Relaxed structures: I4/mmm In(110) on Fm-3m Cu(100)

5 cells of In(110) on 9 of Cu(100), with [1-13] along [011]; the film is strained by +2.4% and +1.4% in the plane and −3.2% along its normal. The learned potential PET-MAD placed the film on the substrate, for up to three pairs of terminations. DFT then relaxed up to 6 Å on each side of the interface, with the rest of the substrate held and the rest of the film rigid, and the same atoms of each slab alone.

The interface (Cu63In25), relaxed in r2SCAN+rVV10:
88
Lattice="7.5718 0 0 0 7.5718 0 0 0 35.84" pbc="T T F"
Cu 0 2.523 7.054
Cu 2.524 2.523 7.054
Cu 5.048 2.523 7.054
Cu 0 5.047 7.054
Cu 2.524 5.047 7.054
Cu 5.048 5.047 7.054
Cu 0 7.57 7.054
Cu 2.524 7.57 7.054
Cu 5.048 7.57 7.054
Cu 1.261 1.261 8.772
Cu 3.785 1.261 8.772
Cu 6.309 1.261 8.772
Cu 1.261 3.784 8.772
Cu 3.785 3.784 8.772
Cu 6.309 3.784 8.772
Cu 1.261 6.308 8.772
Cu 3.785 6.308 8.772
Cu 6.309 6.308 8.772
Cu 0.001 0.001 10.549
Cu 2.525 0.001 10.549
Cu 5.048 0.001 10.549
Cu 0.001 2.525 10.549
Cu 2.525 2.525 10.549
Cu 5.048 2.525 10.549
Cu 0.001 5.049 10.549
Cu 2.525 5.049 10.549
Cu 5.048 5.049 10.549
Cu 1.262 1.262 12.303
Cu 3.786 1.262 12.303
Cu 6.31 1.262 12.303
Cu 1.262 3.786 12.303
Cu 3.786 3.786 12.303
Cu 6.31 3.786 12.303
Cu 1.262 6.31 12.303
Cu 3.786 6.31 12.303
Cu 6.31 6.31 12.303
Cu 0.004 0.003 14.061
Cu 2.529 0 14.067
Cu 2.522 2.524 14.068
Cu 5.048 2.524 14.067
Cu 7.569 2.529 14.068
Cu 2.528 5.049 14.068
Cu 5.049 5.046 14.066
Cu 0.004 5.054 14.069
Cu 5.055 7.568 14.07
Cu 3.795 1.239 15.83
Cu 1.266 1.27 15.812
Cu 6.308 1.263 15.826
Cu 1.243 3.804 15.835
Cu 3.785 3.783 15.819
Cu 6.312 3.801 15.844
Cu 1.277 6.314 15.829
Cu 3.809 6.309 15.848
Cu 6.319 6.306 15.842
Cu 0.051 0.052 17.528
Cu 2.488 2.509 17.544
Cu 5.031 2.493 17.555
Cu 7.551 2.533 17.626
Cu 5.063 5.03 17.613
Cu 2.523 5.051 17.569
Cu 2.54 7.566 17.634
Cu 0.006 5.097 17.684
Cu 5.103 7.553 17.677
In 3.664 1.483 19.669
In 6.023 3.549 19.72
In 1.456 3.772 19.678
In 3.744 6.032 19.726
In 6.922 6.838 19.841
In 0.368 1.773 21.875
In 1.836 6.535 22.057
In 4.985 0.425 22.197
In 3.366 3.49 22.191
In 6.465 4.941 22.313
In 2.68 1.213 24.463
In 5.708 2.727 24.463
In 1.165 4.242 24.463
In 4.194 5.756 24.463
In 7.223 7.27 24.463
In 4.952 0.448 26.725
In 0.409 1.963 26.725
In 3.437 3.477 26.725
In 6.466 4.992 26.725
In 1.923 6.506 26.725
In 2.68 1.211 29.008
In 5.709 2.725 29.008
In 1.166 4.24 29.008
In 4.195 5.754 29.008
In 7.224 7.269 29.008

The strained slab of I4/mmm In(110) alone (In25), relaxed in r2SCAN+rVV10:
25
Lattice="7.5718 0 0 0 7.5718 0 0 0 22.4" pbc="T T F"
In 2.764 1.203 6.471
In 5.801 2.733 6.47
In 1.237 4.238 6.477
In 4.279 5.761 6.471
In 7.312 7.274 6.489
In 3.52 3.48 8.843
In 5.033 0.46 8.861
In 0.496 1.97 8.871
In 6.541 4.998 8.87
In 2.011 6.504 8.866
In 2.758 1.221 11.204
In 5.786 2.735 11.204
In 1.243 4.25 11.204
In 4.272 5.764 11.204
In 7.301 7.278 11.204
In 5.03 0.456 13.466
In 0.487 1.971 13.466
In 3.516 3.485 13.466
In 6.544 5 13.466
In 2.001 6.514 13.466
In 2.759 1.219 15.749
In 5.787 2.733 15.749
In 1.244 4.248 15.749
In 4.273 5.762 15.749
In 7.302 7.276 15.749
